Relaxed structures: P63/mmc Os(0001) on Fd-3m Ge(111)

9 cells of Os(0001) on 4 of Ge(111), with [2-1-10] along [10-1]; the film is strained by −2.2% and −2.2% in the plane and +1.1% along its normal. The learned potential PET-MAD placed the film on the substrate, for up to three pairs of terminations. DFT then relaxed up to 6 Å on each side of the interface, with the rest of the substrate held and the rest of the film rigid, and the same atoms of each slab alone.

The interface (Ge56H4Os54), relaxed in r2SCAN+rVV10:
114
Lattice="8.0016 0 0 -4.0008 6.9296 0 0 0 50.4" pbc="T T F"
H 2.011 1.156 7.614
H 6.012 1.156 7.614
H 0.01 4.621 7.614
H 4.011 4.621 7.614
Ge 2.009 1.157 9.156
Ge 6.01 1.157 9.156
Ge 0.009 4.622 9.156
Ge 4.01 4.622 9.156
Ge 0.008 2.312 9.935
Ge 4.009 2.312 9.935
Ge -1.992 5.776 9.935
Ge 2.008 5.776 9.935
Ge 0.007 2.311 12.38
Ge 4.008 2.311 12.38
Ge -1.993 5.775 12.38
Ge 2.008 5.775 12.38
Ge 0.007 0.001 13.202
Ge 4.008 0.001 13.202
Ge -1.993 3.465 13.202
Ge 2.007 3.465 13.202
Ge 0 0 15.651
Ge 4.001 0 15.651
Ge -2 3.465 15.651
Ge 2 3.465 15.651
Ge 2 1.155 16.468
Ge 6.001 1.155 16.468
Ge 0 4.62 16.468
Ge 4.001 4.62 16.468
Ge 2 1.155 18.918
Ge 6.001 1.155 18.918
Ge 0 4.62 18.918
Ge 4.001 4.62 18.918
Ge 0 2.31 19.735
Ge 4.001 2.31 19.735
Ge -2 5.775 19.735
Ge 2 5.775 19.735
Ge 0 2.31 22.185
Ge 4.001 2.31 22.185
Ge -2 5.775 22.185
Ge 2 5.775 22.185
Ge 0 0 23.001
Ge 4.001 0 23.001
Ge -2 3.465 23.001
Ge 2 3.465 23.001
Ge -1.991 3.46 25.433
Ge 2.009 3.471 25.46
Ge 0.012 6.922 25.462
Ge 4 6.918 25.46
Ge 2.003 1.153 26.247
Ge 6.01 1.171 26.277
Ge -0.009 4.604 26.278
Ge 4.029 4.603 26.29
Ge 1.991 1.159 28.69
Ge 5.984 1.186 28.75
Ge -0.033 4.62 28.753
Ge 3.999 4.621 28.771
Ge 1.982 5.788 29.567
Ge 0.046 2.284 29.744
Ge 3.952 2.289 29.718
Ge -2.007 5.826 29.717
Os 1.972 1.178 32.001
Os 4.639 1.173 32.009
Os 7.314 1.177 32.004
Os 0.643 3.481 32.004
Os 3.323 3.476 32.005
Os 5.993 3.476 32.046
Os -0.691 5.799 32.008
Os 1.986 5.789 32.03
Os 4.658 5.788 32.006
Os 0.642 1.946 34.089
Os 3.317 1.944 34.092
Os 5.976 1.939 34.128
Os -0.686 4.259 34.128
Os 1.982 4.253 34.139
Os 4.645 4.254 34.129
Os -2.02 6.559 34.092
Os 0.652 6.56 34.146
Os 3.314 6.561 34.14
Os 1.987 1.169 36.276
Os 4.651 1.17 36.288
Os 7.326 1.169 36.289
Os 0.656 3.475 36.289
Os 3.32 3.475 36.287
Os 5.989 3.478 36.289
Os -3.344 5.791 36.287
Os -0.683 5.791 36.288
Os 1.988 5.788 36.291
Os 0.637 1.948 38.511
Os 3.304 1.948 38.511
Os 5.972 1.948 38.511
Os -0.696 4.258 38.511
Os 1.971 4.258 38.511
Os 4.638 4.258 38.511
Os -2.03 6.568 38.511
Os 0.637 6.568 38.511
Os 3.304 6.568 38.511
Os 1.973 1.179 40.713
Os 4.64 1.179 40.713
Os 7.307 1.179 40.713
Os 0.639 3.489 40.713
Os 3.307 3.489 40.713
Os 5.974 3.489 40.713
Os -0.694 5.799 40.713
Os 1.973 5.799 40.713
Os 4.64 5.799 40.713
Os 0.64 1.95 42.825
Os 3.307 1.95 42.825
Os 5.974 1.95 42.825
Os -0.694 4.26 42.825
Os 1.974 4.26 42.825
Os 4.641 4.26 42.825
Os -2.027 6.569 42.825
Os 0.64 6.569 42.825
Os 3.307 6.569 42.825

The strained slab of P63/mmc Os(0001) alone (Os54), relaxed in r2SCAN+rVV10:
54
Lattice="8.0016 0 0 -4.0008 6.9296 0 0 0 24" pbc="T T F"
Os -0.662 1.158 6.592
Os 2.006 1.158 6.592
Os 4.673 1.158 6.592
Os -1.995 3.468 6.592
Os 0.672 3.468 6.592
Os 3.339 3.468 6.592
Os -3.329 5.778 6.592
Os -0.662 5.778 6.592
Os 2.005 5.778 6.592
Os 0.669 1.93 8.696
Os 3.336 1.93 8.696
Os 6.003 1.93 8.696
Os -0.665 4.24 8.696
Os 2.002 4.24 8.696
Os 4.669 4.24 8.696
Os -1.999 6.55 8.696
Os 0.669 6.55 8.696
Os 3.336 6.55 8.696
Os -0.66 1.157 10.872
Os 2.007 1.157 10.872
Os 4.675 1.157 10.872
Os -1.993 3.467 10.872
Os 0.674 3.467 10.872
Os 3.341 3.467 10.872
Os -3.327 5.777 10.872
Os -0.66 5.777 10.872
Os 2.007 5.777 10.872
Os 0.668 1.931 13.088
Os 3.335 1.931 13.088
Os 6.002 1.931 13.088
Os -0.666 4.24 13.088
Os 2.001 4.24 13.088
Os 4.669 4.24 13.088
Os -1.999 6.55 13.088
Os 0.668 6.55 13.088
Os 3.335 6.55 13.088
Os -0.664 1.161 15.29
Os 2.004 1.161 15.29
Os 4.671 1.161 15.29
Os -1.997 3.471 15.29
Os 0.67 3.471 15.29
Os 3.337 3.471 15.29
Os -3.331 5.781 15.29
Os -0.664 5.781 15.29
Os 2.004 5.781 15.29
Os 0.671 1.932 17.402
Os 3.338 1.932 17.402
Os 6.005 1.932 17.402
Os -0.663 4.242 17.402
Os 2.004 4.242 17.402
Os 4.671 4.242 17.402
Os -1.997 6.552 17.402
Os 0.671 6.552 17.402
Os 3.338 6.552 17.402
